Relaxed structures from a DFT study of S on C's site at the C core of the basal 90° Shockley partial in SiC (P63mc)

They can include metastable forms and reference structures, such as a clean host or a free molecule. Learned potentials proposed many of the starting structures, and made any amorphous part.

The defect in the dipole's cell (C447SSi448), relaxed in r2SCAN:
896
Lattice="19.5527 -20.1928 -1.5565 17.7566 20.1928 1.5522 0 0 12.3107" pbc="T T T"
C 8.892 -5.513 -0.07
C 17.571 -17.965 -0.013
Si 19.362 -17.341 -0.006
C 19.446 -15.447 -0.009
Si 15.936 -14.796 -0.01
Si 21.235 -14.823 -0.007
C 15.968 -12.905 -0.01
C 21.279 -12.918 -0.009
Si 14.205 -12.278 -0.011
Si 19.509 -12.287 -0.009
Si 24.846 -12.3 -0.014
C 14.204 -10.404 -0.013
C 19.519 -10.394 -0.01
C 24.863 -10.389 -0.011
Si 12.43 -9.796 -0.016
Si 17.742 -9.766 -0.011
Si 23.081 -9.751 -0.009
Si 28.431 -9.759 -0.011
C 12.414 -7.922 -0.022
C 17.721 -7.873 -0.012
C 23.075 -7.84 -0.008
C 28.443 -7.829 -0.007
Si 8.884 -7.363 -0.039
Si 14.174 -7.29 -0.015
Si 19.491 -7.241 -0.01
Si 24.858 -7.196 -0.007
Si 30.235 -7.204 -0.016
C 14.136 -5.414 -0.014
C 19.438 -5.35 -0.009
C 24.83 -5.283 -0.003
C 30.261 -5.287 -0.02
Si 10.652 -4.908 -0.026
Si 5.408 -4.815 -0.025
Si 15.881 -4.754 -0.01
Si 21.204 -4.705 -0.009
Si 32.082 -4.689 -0.011
Si 26.619 -4.617 0.032
C 10.667 -3.076 -0.02
C 5.491 -2.927 -0.024
C 15.785 -2.862 -0.004
C 21.089 -2.81 -0.012
C 32.163 -2.783 -0.016
Si 14.004 -2.265 -0.005
Si 3.788 -2.236 0.009
Si 19.272 -2.199 -0.008
Si 24.644 -2.115 0.012
Si 30.375 -2.107 -0.028
C 13.808 -0.374 0.019
C 19.063 -0.313 -0.005
C 36.008 -0.303 -0.005
Si 12.027 0.212 0.05
C 26.564 -2.683 0.092
C 4.053 -0.342 0.071
Si 5.926 0.243 0.119
Si 27.17 0.537 0.371
Si 9.476 -0.057 1.141
C 8.073 -3.045 1.351
Si 25.08 0.535 1.403
C 20.219 -17.979 1.535
Si 22.028 -17.358 1.548
C 22.106 -15.461 1.531
C 16.801 -15.432 1.528
Si 18.579 -14.808 1.53
Si 23.9 -14.836 1.538
C 13.324 -12.884 1.528
C 18.62 -12.911 1.529
C 23.948 -12.925 1.525
Si 16.855 -12.282 1.528
Si 22.174 -12.29 1.53
C 11.549 -10.414 1.525
C 16.859 -10.399 1.527
C 22.187 -10.389 1.529
C 27.538 -10.406 1.527
Si 9.773 -9.812 1.522
Si 15.085 -9.78 1.526
Si 20.407 -9.76 1.529
Si 25.758 -9.75 1.53
C 9.766 -7.948 1.508
C 15.065 -7.897 1.524
C 20.391 -7.86 1.53
C 25.762 -7.827 1.531
Si 11.532 -7.335 1.523
Si 16.826 -7.259 1.527
Si 22.167 -7.223 1.53
Si 27.549 -7.185 1.537
C 6.256 -5.461 1.512
C 11.515 -5.474 1.526
C 16.776 -5.373 1.529
C 22.119 -5.328 1.531
C 27.557 -5.266 1.548
Si 8.029 -4.893 1.451
Si 13.253 -4.803 1.525
Si 18.531 -4.727 1.53
Si 23.893 -4.674 1.534
Si 29.385 -4.655 1.533
C 2.889 -2.87 1.539
C 13.188 -2.914 1.535
C 18.419 -2.834 1.532
C 23.777 -2.78 1.536
C 29.455 -2.758 1.534
Si 6.374 -2.361 1.519
Si 11.423 -2.358 1.52
Si 16.62 -2.22 1.538
Si 21.942 -2.175 1.532
Si 33.117 -2.173 1.527
C 21.696 -0.292 1.529
C 33.358 -0.281 1.501
Si 19.899 0.328 1.538
Si 35.159 0.337 1.525
Si 29.925 0.394 1.525
S 8.94 2.057 1.46
C 14.403 2.176 1.544
C 19.73 2.22 1.54
Si 10.989 2.819 1.516
Si 16.172 2.823 1.542
Si 21.473 2.865 1.538
Si 31.854 2.893 1.545
C 5.238 4.704 1.545
C 10.711 4.667 1.53
C 16.076 4.714 1.541
C 21.399 4.75 1.544
C 31.917 4.779 1.544
Si 7.043 5.325 1.519
Si 12.497 5.334 1.538
Si 17.846 5.357 1.541
Si 28.425 5.456 1.548
C 7.069 7.241 1.529
C 12.45 7.234 1.54
C 17.802 7.252 1.542
C 23.119 7.282 1.546
C 28.425 7.32 1.542
Si 10.653 7.859 1.542
Si 16.017 7.873 1.542
Si 21.343 7.887 1.543
Si 26.651 7.913 1.547
C 10.659 9.775 1.543
C 16.009 9.766 1.543
C 21.329 9.765 1.541
C 26.644 9.774 1.536
Si 14.231 10.404 1.544
Si 19.559 10.397 1.542
Si 24.867 10.38 1.538
C 24.866 12.247 1.532
C 14.253 12.31 1.547
C 19.572 12.287 1.543
Si 16.041 12.931 1.546
Si 21.347 12.898 1.54
C 16.097 14.824 1.549
C 21.389 14.78 1.541
Si 17.892 15.451 1.548
Si 27.662 -2.092 1.608
C 11.209 -0.466 1.577
C 1.342 -0.315 1.551
C 16.403 -0.334 1.554
Si 3.148 0.309 1.571
Si 14.589 0.281 1.578
C 3.331 2.2 1.551
C 30.08 2.288 1.559
C 24.911 2.386 1.551
Si 5.149 2.803 1.551
Si 26.662 2.99 1.602
C 26.664 4.846 1.573
Si 23.149 5.403 1.55
C 18.005 17.347 1.555
Si 16.255 17.995 1.552
C 28.155 -0.239 1.738
C 6.757 -0.524 1.754
C 8.286 -0.564 2.455
Si 8.807 -2.392 2.906
Si 8.883 -7.348 3.043
C 8.88 -5.487 3.016
Si 10.622 -4.846 3.047
C 10.582 -2.951 3.049
Si 24.685 -2.119 3.044
C 24.412 -0.237 3
C 30.818 -0.249 3.015
Si 22.557 0.36 3.048
C 7.951 4.736 3.033
C 17.566 -17.964 3.067
Si 19.357 -17.341 3.072
C 19.444 -15.447 3.07
Si 15.946 -14.783 3.068
Si 21.235 -14.82 3.071
C 15.975 -12.898 3.068
C 21.278 -12.916 3.069
Si 14.207 -12.28 3.068
Si 19.508 -12.287 3.069
Si 24.851 -12.303 3.068
C 14.206 -10.407 3.066
C 19.518 -10.394 3.068
C 24.862 -10.389 3.068
Si 12.432 -9.8 3.063
Si 17.741 -9.768 3.067
Si 23.082 -9.751 3.069
Si 28.431 -9.757 3.068
C 12.42 -7.932 3.058
C 17.72 -7.874 3.067
C 23.075 -7.84 3.069
C 28.442 -7.827 3.076
Si 14.176 -7.291 3.062
Si 19.489 -7.241 3.068
Si 24.858 -7.196 3.07
Si 30.235 -7.204 3.077
C 14.139 -5.414 3.062
C 19.436 -5.351 3.07
C 24.832 -5.286 3.07
C 30.263 -5.287 3.085
Si 5.41 -4.818 3.062
Si 15.88 -4.751 3.068
Si 21.202 -4.707 3.07
Si 32.088 -4.696 3.075
Si 26.623 -4.619 3.076
C 5.499 -2.938 3.067
C 15.779 -2.857 3.075
C 21.083 -2.815 3.07
C 32.182 -2.802 3.079
C 26.573 -2.687 3.079
Si 13.992 -2.256 3.082
Si 3.783 -2.246 3.08
Si 19.269 -2.2 3.072
Si 30.413 -2.111 3.07
C 3.966 -0.352 3.112
C 13.713 -0.372 3.133
C 19.052 -0.316 3.071
C 35.997 -0.302 3.076
Si 5.752 0.243 3.144
Si 0.5 0.324 3.095
Si 17.256 0.31 3.083
Si 32.561 0.361 3.053
C 5.959 2.119 3.079
C 11.705 2.112 3.092
C 17.079 2.203 3.08
C 22.357 2.247 3.08
C 32.705 2.255 3.077
C 27.525 2.376 3.148
Si 13.495 2.787 3.094
Si 18.833 2.844 3.077
Si 24.072 2.929 3.1
Si 34.48 2.871 3.078
Si 29.275 2.998 3.093
C 13.39 4.684 3.082
C 18.746 4.731 3.08
C 24.031 4.801 3.1
C 29.298 4.85 3.083
Si 9.755 5.291 3.072
Si 15.168 5.34 3.083
Si 20.505 5.374 3.081
Si 25.783 5.444 3.107
Si 31.068 5.434 3.082
C 9.761 7.215 3.078
C 15.127 7.241 3.081
C 20.465 7.263 3.081
C 25.77 7.31 3.09
Si 7.967 7.861 3.086
Si 13.337 7.865 3.085
Si 18.686 7.879 3.081
Si 23.994 7.902 3.085
Si 29.31 7.915 3.082
C 13.334 9.77 3.084
C 18.673 9.766 3.081
C 23.983 9.768 3.078
Si 11.553 10.422 3.083
Si 16.9 10.401 3.082
Si 22.211 10.389 3.079
C 11.569 12.345 3.086
C 16.92 12.298 3.084
C 22.216 12.269 3.078
Si 18.7 12.919 3.083
Si 23.989 12.864 3.071
Si 13.367 12.953 3.085
C 18.754 14.808 3.086
C 13.412 14.852 3.086
Si 20.539 15.429 3.083
Si 15.222 15.468 3.087
C 15.328 17.366 3.088
Si 18.91 17.982 3.094
Si 11.84 0.202 3.189
Si 27.875 0.564 3.443
Si 7.566 2.987 3.557
Si 8.359 0.224 4.275
C 8.058 -3.017 4.494
Si 29.969 0.54 4.473
C 8.837 2.055 4.521
C 20.211 -17.976 4.614
Si 22.014 -17.354 4.617
C 22.099 -15.458 4.615
C 16.798 -15.434 4.607
Si 18.577 -14.809 4.609
Si 23.893 -14.831 4.607
C 13.321 -12.891 4.607
C 18.619 -12.912 4.608
C 23.943 -12.922 4.61
Si 16.855 -12.282 4.608
Si 22.172 -12.288 4.608
C 11.549 -10.413 4.602
C 16.858 -10.398 4.607
C 22.186 -10.387 4.607
C 27.539 -10.4 4.606
Si 9.773 -9.813 4.597
Si 15.084 -9.778 4.604
Si 20.407 -9.758 4.607
Si 25.759 -9.747 4.606
C 9.767 -7.949 4.581
C 15.064 -7.894 4.603
C 20.392 -7.857 4.607
C 25.761 -7.824 4.61
Si 11.53 -7.33 4.587
Si 16.825 -7.258 4.605
Si 22.169 -7.22 4.608
Si 27.544 -7.175 4.615
C 6.257 -5.465 4.594
C 11.511 -5.465 4.579
C 16.775 -5.373 4.607
C 22.126 -5.322 4.608
C 27.535 -5.241 4.627
Si 8.02 -4.877 4.554
Si 13.253 -4.805 4.6
Si 18.529 -4.727 4.609
Si 23.905 -4.667 4.607
Si 29.34 -4.603 4.61
C 2.89 -2.868 4.619
C 13.189 -2.924 4.607
C 18.416 -2.834 4.611
C 23.811 -2.764 4.599
C 29.337 -2.63 4.606
Si 11.423 -2.375 4.622
Si 6.38 -2.292 4.604
Si 16.619 -2.22 4.615
Si 21.953 -2.172 4.602
Si 33.128 -2.174 4.609
C 1.355 -0.317 4.642
C 16.413 -0.333 4.62
C 21.697 -0.293 4.578
C 33.358 -0.282 4.607
Si 14.607 0.283 4.638
Si 19.898 0.328 4.6
Si 35.156 0.338 4.618
Si 25.12 0.387 4.599
C 14.414 2.178 4.626
C 19.725 2.22 4.615
C 24.958 2.285 4.632
C 30.138 2.39 4.622
Si 10.677 2.685 4.596
Si 16.175 2.825 4.621
Si 21.466 2.865 4.616
Si 31.888 2.936 4.618
C 10.653 4.62 4.611
C 5.207 4.725 4.633
C 16.079 4.714 4.62
C 21.396 4.751 4.62
C 26.662 4.833 4.649
C 31.937 4.808 4.619
Si 7.035 5.273 4.628
Si 12.453 5.297 4.617
Si 17.847 5.358 4.619
Si 23.142 5.416 4.626
Si 28.425 5.446 4.631
C 7.067 7.237 4.625
C 12.438 7.217 4.618
C 17.802 7.252 4.62
C 23.115 7.29 4.623
C 28.425 7.314 4.623
Si 10.653 7.862 4.618
Si 16.017 7.872 4.62
Si 21.341 7.89 4.621
Si 26.651 7.912 4.625
C 10.659 9.779 4.62
C 16.009 9.766 4.621
C 21.328 9.767 4.619
C 26.643 9.772 4.614
Si 14.231 10.407 4.622
Si 19.558 10.397 4.62
Si 24.868 10.382 4.615
C 14.252 12.313 4.624
C 19.572 12.287 4.621
C 24.867 12.252 4.609
Si 16.041 12.932 4.623
Si 21.346 12.898 4.618
C 16.096 14.825 4.625
C 21.389 14.779 4.619
Si 17.892 15.452 4.625
C 18.003 17.35 4.631
Si 16.252 17.996 4.63
Si 27.381 -2.064 4.674
C 6.606 -0.394 4.679
Si 3.172 0.312 4.67
C 3.338 2.198 4.652
Si 5.2 2.817 4.663
Si 26.669 2.972 4.675
C 11.036 -0.544 4.827
C 26.894 -0.232 4.799
C 9.493 -0.56 5.498
Si 8.979 -2.387 5.962
C 17.567 -17.965 6.144
Si 19.356 -17.34 6.149
Si 15.935 -14.796 6.146
Si 21.229 -14.821 6.149
C 15.967 -12.905 6.145
C 21.275 -12.916 6.148
Si 14.205 -12.277 6.144
Si 19.507 -12.286 6.146
Si 24.845 -12.297 6.143
C 14.204 -10.404 6.142
C 19.518 -10.393 6.145
C 24.863 -10.387 6.146
Si 12.43 -9.795 6.14
Si 17.741 -9.766 6.145
Si 28.433 -9.755 6.142
Si 23.081 -9.75 6.146
C 12.413 -7.921 6.134
C 17.721 -7.873 6.144
C 23.075 -7.839 6.147
C 28.443 -7.826 6.149
Si 8.884 -7.359 6.118
Si 14.173 -7.287 6.141
Si 19.49 -7.24 6.146
Si 24.858 -7.195 6.149
Si 30.235 -7.203 6.14
C 8.892 -5.51 6.088
C 14.133 -5.409 6.143
C 19.438 -5.35 6.147
C 30.261 -5.287 6.136
Si 10.647 -4.894 6.132
Si 5.409 -4.811 6.13
Si 15.878 -4.751 6.146
Si 21.204 -4.705 6.146
Si 32.082 -4.688 6.144
C 10.657 -3.062 6.141
C 5.492 -2.924 6.131
C 21.089 -2.81 6.143
C 32.163 -2.783 6.139
Si 19.271 -2.198 6.148
Si 30.375 -2.107 6.127
C 24.235 -0.261 6.103
C 30.64 -0.216 6.08
Si 22.493 0.351 6.128
Si 32.494 0.371 6.125
C 11.69 2.119 6.135
Si 7.891 2.766 6.051
C 19.442 -15.447 6.15
C 24.83 -5.283 6.153
Si 26.62 -4.616 6.187
C 15.778 -2.859 6.153
C 26.565 -2.682 6.247
Si 13.994 -2.258 6.154
Si 3.788 -2.235 6.162
Si 24.644 -2.115 6.167
C 13.79 -0.369 6.177
C 4.052 -0.348 6.223
C 19.061 -0.313 6.15
C 36.007 -0.304 6.151
Si 11.995 0.227 6.22
Si 0.494 0.326 6.168
Si 17.249 0.31 6.163
C 6.06 2.127 6.215
C 17.076 2.203 6.161
C 22.348 2.246 6.15
C 32.693 2.256 6.156
C 27.513 2.353 6.227
Si 13.466 2.795 6.152
Si 18.832 2.841 6.158
Si 24.067 2.934 6.154
Si 29.267 2.946 6.176
Si 34.474 2.867 6.159
C 7.969 4.686 6.168
C 13.385 4.687 6.154
C 18.745 4.729 6.159
C 24.029 4.802 6.158
C 29.291 4.819 6.169
Si 9.752 5.296 6.157
Si 15.163 5.339 6.155
Si 20.504 5.373 6.16
Si 25.783 5.441 6.18
Si 31.061 5.423 6.16
C 9.76 7.222 6.153
C 15.126 7.24 6.157
C 20.465 7.262 6.16
C 25.769 7.308 6.166
Si 7.969 7.871 6.151
Si 13.335 7.86 6.157
Si 18.685 7.879 6.159
Si 23.994 7.902 6.162
Si 29.31 7.917 6.159
C 13.335 9.766 6.159
C 18.673 9.766 6.159
C 23.984 9.769 6.156
Si 11.555 10.417 6.161
Si 16.899 10.4 6.16
Si 22.211 10.389 6.157
C 11.575 12.334 6.165
C 16.919 12.298 6.162
C 22.217 12.269 6.156
Si 13.369 12.95 6.165
Si 18.7 12.919 6.161
Si 23.991 12.863 6.15
C 13.418 14.849 6.168
C 18.753 14.809 6.163
Si 20.539 15.43 6.161
Si 15.225 15.467 6.166
C 15.334 17.364 6.169
Si 18.912 17.982 6.174
Si 5.925 0.25 6.278
Si 27.17 0.537 6.526
Si 9.401 0.218 7.345
C 8.074 -3.031 7.509
Si 8.03 -4.88 7.606
Si 25.08 0.535 7.559
C 8.955 2.106 7.554
C 20.216 -17.978 7.691
Si 22.018 -17.356 7.69
C 22.107 -15.46 7.689
C 16.799 -15.432 7.685
Si 18.576 -14.807 7.686
Si 23.906 -14.842 7.676
C 13.324 -12.884 7.683
C 18.618 -12.91 7.685
C 23.946 -12.93 7.682
Si 16.854 -12.282 7.683
Si 22.171 -12.291 7.684
C 11.549 -10.414 7.68
C 16.858 -10.398 7.682
C 22.188 -10.389 7.685
C 27.54 -10.4 7.682
Si 9.773 -9.812 7.677
Si 15.084 -9.779 7.681
Si 20.406 -9.76 7.684
Si 25.759 -9.748 7.683
C 9.766 -7.948 7.663
C 15.065 -7.896 7.679
C 20.391 -7.86 7.685
C 25.762 -7.826 7.687
Si 11.531 -7.331 7.678
Si 16.826 -7.258 7.683
Si 22.167 -7.223 7.686
Si 27.55 -7.184 7.692
C 6.258 -5.457 7.667
C 11.512 -5.469 7.68
C 16.775 -5.372 7.684
C 22.12 -5.328 7.687
C 27.558 -5.265 7.703
Si 13.245 -4.792 7.681
Si 18.53 -4.727 7.685
Si 23.893 -4.674 7.689
Si 29.385 -4.654 7.689
C 2.888 -2.87 7.694
C 13.171 -2.9 7.692
C 18.417 -2.833 7.687
C 23.777 -2.78 7.691
C 29.455 -2.758 7.689
Si 6.373 -2.357 7.676
Si 11.4 -2.314 7.674
Si 16.616 -2.218 7.693
Si 21.942 -2.174 7.687
Si 33.117 -2.173 7.683
C 11.156 -0.424 7.738
C 1.342 -0.316 7.707
C 16.398 -0.332 7.709
C 21.697 -0.292 7.684
C 33.357 -0.281 7.657
Si 3.149 0.308 7.72
Si 14.578 0.283 7.731
Si 19.9 0.328 7.693
Si 35.157 0.337 7.68
Si 29.925 0.394 7.68
C 3.331 2.199 7.713
C 14.387 2.176 7.7
C 19.731 2.22 7.694
C 30.08 2.287 7.714
C 24.911 2.386 7.706
Si 5.157 2.795 7.707
Si 10.74 2.759 7.662
Si 16.16 2.822 7.697
Si 21.474 2.865 7.693
Si 31.854 2.893 7.7
C 5.238 4.705 7.696
C 10.693 4.662 7.688
C 16.072 4.712 7.696
C 21.399 4.749 7.699
C 26.664 4.846 7.728
C 31.917 4.779 7.699
Si 7.053 5.326 7.675
Si 12.471 5.315 7.694
Si 17.842 5.356 7.696
Si 23.149 5.403 7.705
Si 28.425 5.456 7.703
C 7.069 7.246 7.694
C 12.445 7.227 7.697
C 17.8 7.251 7.697
C 23.12 7.282 7.701
C 28.425 7.32 7.697
Si 10.654 7.858 7.693
Si 16.015 7.871 7.697
Si 21.343 7.887 7.698
Si 26.651 7.913 7.702
C 10.659 9.776 7.7
C 16.008 9.765 7.699
C 21.33 9.765 7.696
C 26.643 9.774 7.692
Si 14.23 10.403 7.699
Si 19.559 10.397 7.698
Si 24.867 10.381 7.693
C 24.867 12.249 7.688
C 14.252 12.309 7.702
C 19.573 12.287 7.699
Si 16.041 12.931 7.702
Si 21.348 12.899 7.696
C 16.096 14.824 7.704
C 21.39 14.781 7.696
Si 17.892 15.451 7.704
C 18.004 17.346 7.71
Si 16.255 17.995 7.707
Si 27.662 -2.092 7.763
Si 26.662 2.99 7.757
C 6.748 -0.525 7.913
C 28.155 -0.239 7.893
C 8.282 -0.531 8.619
Si 8.812 -2.364 9.049
Si 7.931 2.722 9.09
C 17.565 -17.964 9.223
Si 19.355 -17.339 9.227
C 19.444 -15.446 9.225
Si 15.945 -14.783 9.224
Si 21.233 -14.818 9.225
C 15.974 -12.898 9.224
C 21.276 -12.916 9.224
Si 14.207 -12.28 9.224
Si 19.506 -12.286 9.224
Si 24.846 -12.304 9.217
C 14.206 -10.407 9.221
C 19.518 -10.394 9.224
C 24.865 -10.392 9.222
Si 12.432 -9.8 9.217
Si 17.741 -9.767 9.222
Si 23.082 -9.752 9.223
Si 28.432 -9.756 9.223
C 12.42 -7.932 9.211
C 17.72 -7.874 9.222
C 23.076 -7.841 9.224
C 28.443 -7.827 9.232
Si 8.884 -7.348 9.196
Si 14.176 -7.289 9.215
Si 19.49 -7.242 9.223
Si 24.859 -7.196 9.225
Si 30.235 -7.204 9.232
C 8.881 -5.487 9.168
C 14.137 -5.411 9.214
C 19.437 -5.352 9.225
C 24.832 -5.286 9.225
C 30.263 -5.287 9.24
Si 5.408 -4.819 9.216
Si 10.621 -4.84 9.199
Si 15.878 -4.75 9.222
Si 21.202 -4.707 9.225
Si 32.088 -4.696 9.23
Si 26.623 -4.619 9.232
C 5.495 -2.942 9.223
C 10.579 -2.944 9.205
C 15.777 -2.855 9.229
C 21.083 -2.815 9.225
C 32.182 -2.802 9.234
C 26.573 -2.687 9.234
Si 13.988 -2.253 9.233
Si 3.784 -2.246 9.232
Si 19.269 -2.2 9.227
Si 24.685 -2.119 9.2
Si 30.413 -2.111 9.226
C 19.052 -0.316 9.225
C 35.997 -0.302 9.231
C 24.412 -0.237 9.156
C 30.818 -0.249 9.171
Si 0.499 0.323 9.248
Si 17.257 0.31 9.235
Si 22.558 0.36 9.203
Si 32.561 0.361 9.208
C 6.057 2.135 9.226
C 11.665 2.116 9.237
C 17.081 2.203 9.23
C 22.357 2.247 9.235
C 32.704 2.255 9.233
Si 13.458 2.782 9.238
Si 18.833 2.844 9.23
Si 34.477 2.871 9.234
Si 29.275 2.998 9.248
C 7.948 4.646 9.189
C 13.383 4.68 9.235
C 18.746 4.731 9.234
C 29.298 4.85 9.238
Si 9.753 5.282 9.215
Si 15.163 5.336 9.236
Si 20.505 5.374 9.236
Si 31.068 5.434 9.238
C 9.756 7.211 9.232
C 15.124 7.239 9.237
C 20.465 7.263 9.236
C 25.77 7.31 9.245
Si 7.974 7.873 9.227
Si 13.334 7.862 9.236
Si 18.686 7.879 9.235
Si 23.995 7.902 9.24
Si 29.31 7.915 9.237
C 13.333 9.768 9.239
C 18.673 9.766 9.236
C 23.983 9.769 9.233
Si 11.553 10.421 9.238
Si 16.9 10.4 9.237
Si 22.212 10.39 9.235
C 11.569 12.345 9.242
C 16.92 12.298 9.239
C 22.217 12.27 9.234
Si 18.7 12.919 9.238
Si 23.991 12.867 9.226
Si 13.367 12.952 9.24
C 18.754 14.808 9.241
C 13.412 14.852 9.241
Si 20.539 15.429 9.237
Si 15.222 15.468 9.242
C 15.328 17.366 9.244
Si 18.91 17.982 9.249
C 13.708 -0.369 9.289
C 3.971 -0.348 9.265
Si 5.762 0.243 9.294
Si 11.831 0.215 9.326
C 27.525 2.376 9.303
Si 24.073 2.929 9.256
C 24.032 4.801 9.255
Si 25.783 5.444 9.262
Si 27.875 0.564 9.598
Si 8.334 0.201 10.433
C 8.052 -3.025 10.632
Si 29.968 0.539 10.628
C 8.786 2.077 10.635
C 9.767 -7.951 10.735
Si 11.531 -7.332 10.74
C 6.255 -5.468 10.748
C 11.513 -5.468 10.73
Si 8.018 -4.885 10.701
C 21.697 -0.293 10.733
Si 10.69 2.691 10.743
Si 7.044 5.317 10.729
C 20.217 -17.977 10.763
Si 22.019 -17.353 10.77
C 22.11 -15.459 10.762
C 16.798 -15.434 10.763
Si 18.577 -14.809 10.765
Si 23.908 -14.842 10.758
C 13.321 -12.891 10.762
C 18.619 -12.912 10.764
C 23.948 -12.931 10.757
Si 16.854 -12.282 10.763
Si 22.172 -12.292 10.762
C 11.55 -10.414 10.757
C 16.859 -10.398 10.762
C 22.188 -10.39 10.762
C 27.539 -10.405 10.758
Si 9.774 -9.814 10.751
Si 15.084 -9.778 10.759
Si 20.407 -9.759 10.762
Si 25.759 -9.749 10.762
C 15.064 -7.894 10.756
C 20.393 -7.858 10.762
C 25.761 -7.826 10.765
Si 16.826 -7.259 10.76
Si 22.17 -7.221 10.763
Si 27.545 -7.176 10.771
C 16.775 -5.373 10.761
C 22.126 -5.323 10.764
C 27.535 -5.242 10.782
Si 13.255 -4.808 10.753
Si 18.53 -4.728 10.763
Si 23.905 -4.667 10.763
Si 29.339 -4.604 10.765
C 2.891 -2.864 10.774
C 13.194 -2.928 10.762
C 18.417 -2.835 10.765
C 23.811 -2.765 10.754
C 29.337 -2.63 10.761
Si 11.431 -2.383 10.769
Si 6.374 -2.303 10.757
Si 16.62 -2.22 10.767
Si 21.953 -2.172 10.757
Si 33.127 -2.174 10.765
Si 27.381 -2.064 10.829
C 6.597 -0.405 10.841
C 1.357 -0.316 10.797
C 16.417 -0.334 10.773
C 33.358 -0.282 10.763
Si 3.174 0.301 10.82
Si 14.613 0.283 10.784
Si 19.898 0.328 10.754
Si 35.156 0.338 10.773
Si 25.12 0.387 10.755
C 3.345 2.193 10.788
C 14.42 2.177 10.764
C 19.726 2.22 10.769
C 24.958 2.285 10.787
C 30.137 2.39 10.777
Si 5.165 2.795 10.764
Si 16.179 2.826 10.768
Si 21.467 2.865 10.771
Si 31.887 2.936 10.774
Si 26.669 2.972 10.831
C 10.657 4.619 10.766
C 5.241 4.698 10.772
C 16.081 4.714 10.772
C 21.396 4.751 10.775
C 26.662 4.833 10.804
C 31.936 4.808 10.775
Si 12.459 5.298 10.769
Si 17.848 5.358 10.773
Si 23.143 5.416 10.781
Si 28.425 5.446 10.786
C 7.074 7.234 10.762
C 12.437 7.216 10.774
C 17.803 7.252 10.774
C 23.116 7.29 10.778
C 28.425 7.314 10.778
Si 10.651 7.856 10.771
Si 16.018 7.873 10.773
Si 21.341 7.89 10.775
Si 26.651 7.911 10.78
C 10.658 9.774 10.777
C 16.009 9.767 10.775
C 21.328 9.767 10.774
C 26.643 9.772 10.769
Si 14.231 10.407 10.776
Si 19.558 10.397 10.775
Si 24.868 10.382 10.77
C 14.252 12.313 10.778
C 19.571 12.287 10.776
C 24.867 12.252 10.764
Si 16.041 12.932 10.778
Si 21.346 12.898 10.773
C 16.096 14.826 10.78
C 21.388 14.779 10.774
Si 17.892 15.453 10.78
C 18.003 17.35 10.787
Si 16.252 17.996 10.785
C 11.048 -0.552 10.977
C 26.894 -0.233 10.954
C 9.511 -0.599 11.614
Si 8.978 -2.446 12.099
Si 7.804 2.808 12.056
C 30.64 -0.216 12.235
C 24.235 -0.261 12.259
Si 0.495 0.325 12.324
Si 17.252 0.31 12.317
Si 22.493 0.351 12.283
Si 32.494 0.371 12.281
C 6.057 2.149 12.324
C 11.738 2.112 12.274
C 17.079 2.203 12.313
C 22.348 2.246 12.306
C 32.693 2.256 12.311
Si 13.513 2.798 12.29
Si 18.834 2.841 12.311
Si 24.067 2.934 12.309
Si 29.266 2.946 12.331
Si 34.475 2.868 12.315
C 7.944 4.666 12.275
C 13.397 4.69 12.307
C 18.746 4.729 12.313
C 24.029 4.802 12.313
C 29.291 4.819 12.324
Si 9.761 5.285 12.297
Si 15.174 5.343 12.308
Si 20.505 5.373 12.314
Si 25.783 5.441 12.336
Si 31.061 5.423 12.316
C 9.757 7.208 12.312
C 15.129 7.243 12.312
C 20.465 7.262 12.315
C 25.769 7.308 12.321
Si 7.972 7.869 12.308
Si 13.338 7.864 12.309
Si 18.686 7.879 12.314
Si 23.994 7.902 12.317
Si 29.31 7.917 12.314
C 13.335 9.767 12.313
C 18.673 9.766 12.314
C 23.983 9.768 12.31
Si 11.555 10.416 12.315
Si 16.9 10.401 12.315
Si 22.211 10.389 12.312
C 11.575 12.333 12.319
C 16.919 12.299 12.317
C 22.216 12.268 12.311
Si 13.37 12.95 12.32
Si 18.7 12.92 12.316
Si 23.99 12.86 12.305
C 13.418 14.848 12.323
C 18.754 14.81 12.318
Si 20.539 15.431 12.316
Si 15.225 15.467 12.321
C 15.334 17.364 12.325
Si 18.912 17.982 12.329
C 27.513 2.353 12.382
